Relaxed structures: I-4 Ni3P(110) on Fm-3m TiC(100)

1 cell of Ni3P(110) on 3 of TiC(100), with [001] along [001]; the film is strained by +3.8% and +0.2% in the plane and −1.5% along its normal. The learned potential PET-MAD placed the film on the substrate, for up to three pairs of terminations. DFT then relaxed up to 6 Å on each side of the interface, with the rest of the substrate held and the rest of the film rigid, and the same atoms of each slab alone.

The interface (18 C, 24 Ni, 8 P and 18 Ti atoms), relaxed in r2SCAN+rVV10:
68
Lattice="3.0589 3.0589 0 -6.1178 3.0589 0 0 0 38.4" pbc="T T F"
C -0.001 0 7.506
C -3.06 3.059 7.506
C -0.001 3.059 7.506
Ti -1.531 1.53 7.607
Ti 1.528 1.53 7.607
Ti -1.531 4.589 7.607
Ti -0.001 0.002 9.696
C -1.531 1.529 9.679
C 1.528 1.529 9.679
Ti -3.06 3.061 9.696
Ti -0.001 3.061 9.696
C -1.531 4.588 9.679
Ti -1.53 1.532 11.84
Ti 1.528 1.532 11.84
C -3.059 3.058 11.833
C 0 3.058 11.833
C 3.059 3.058 11.833
Ti -1.53 4.591 11.84
C -1.529 1.531 13.999
C 1.533 1.533 13.997
Ti -6.114 3.062 13.998
Ti -3.056 3.061 14
Ti 0.003 3.061 13.996
C -1.526 4.592 14.002
Ti -1.53 1.529 16.141
Ti -4.575 4.595 16.147
C -6.108 3.068 16.152
C -3.049 3.065 16.163
C 0 3.06 16.16
Ti -1.521 4.596 16.15
Ti -0.014 3.044 18.243
Ti 0.021 0.028 18.252
C -1.543 1.528 18.291
Ti -3.03 3.069 18.268
C -4.562 4.607 18.277
C -1.508 4.604 18.315
Ni -1.923 1.199 20.162
Ni -4.333 4.7 20.175
Ni -1.491 4.771 20.244
P 0.007 0.479 20.841
P -2.674 3.037 21.04
Ni -0.354 2.619 21.415
Ni -4.498 3.367 22.27
Ni 2.083 2.741 22.55
Ni -2.566 1.545 22.702
Ni -1.961 4.012 22.872
Ni -0.002 1.971 23.742
P -5.579 2.855 24.101
P -1.943 2.525 24.599
Ni -3.776 4.098 24.658
Ni 1.58 3.42 25.014
Ni -0.825 4.495 25.016
Ni -5.421 2.95 26.293
Ni -0.411 2.327 26.368
P 1.746 1.857 26.728
Ni -2.776 3.12 26.661
P -0.984 4.336 27.233
Ni 1.215 3.825 27.567
Ni -2.983 4.897 28.467
Ni 0.704 1.242 28.604
Ni -3.509 2.395 28.923
Ni -1.048 2.961 28.872
Ni 1.513 3.682 29.945
P -4.082 4.632 30.443
Ni -5.189 2.679 30.704
P -0.506 4.188 30.784
Ni -0.018 2.078 30.929
Ni -2.502 3.167 30.936

The strained slab of I-4 Ni3P(110) alone (24 Ni and 8 P atoms), relaxed in r2SCAN+rVV10:
32
Lattice="3.0589 3.0589 0 -6.1178 3.0589 0 0 0 24" pbc="T T F"
Ni 1.358 3.783 6.733
Ni -3.66 4.351 6.748
P -5.708 3.303 6.871
Ni -1.095 4.754 6.965
P -2.179 2.783 7.189
Ni -0.083 2.259 7.704
Ni -4.443 3.355 8.748
Ni 2.256 2.756 8.796
Ni -2.53 1.45 9.043
Ni -1.961 3.901 9.158
Ni 0.034 2.033 10.091
P -5.571 2.909 10.448
P -1.941 2.534 10.902
Ni -3.708 4.148 11.004
Ni 1.605 3.456 11.343
Ni -0.829 4.517 11.32
Ni -5.388 2.978 12.619
Ni -0.377 2.354 12.694
Ni -2.743 3.148 12.988
P 1.779 1.884 13.054
P -0.95 4.364 13.56
Ni 1.248 3.852 13.893
Ni -2.95 4.924 14.793
Ni 0.738 1.269 14.93
Ni -3.476 2.423 15.249
Ni -1.015 2.989 15.199
Ni 1.546 3.71 16.271
P -4.048 4.659 16.77
Ni -5.156 2.707 17.031
P -0.473 4.215 17.11
Ni 0.016 2.105 17.255
Ni -2.469 3.195 17.262
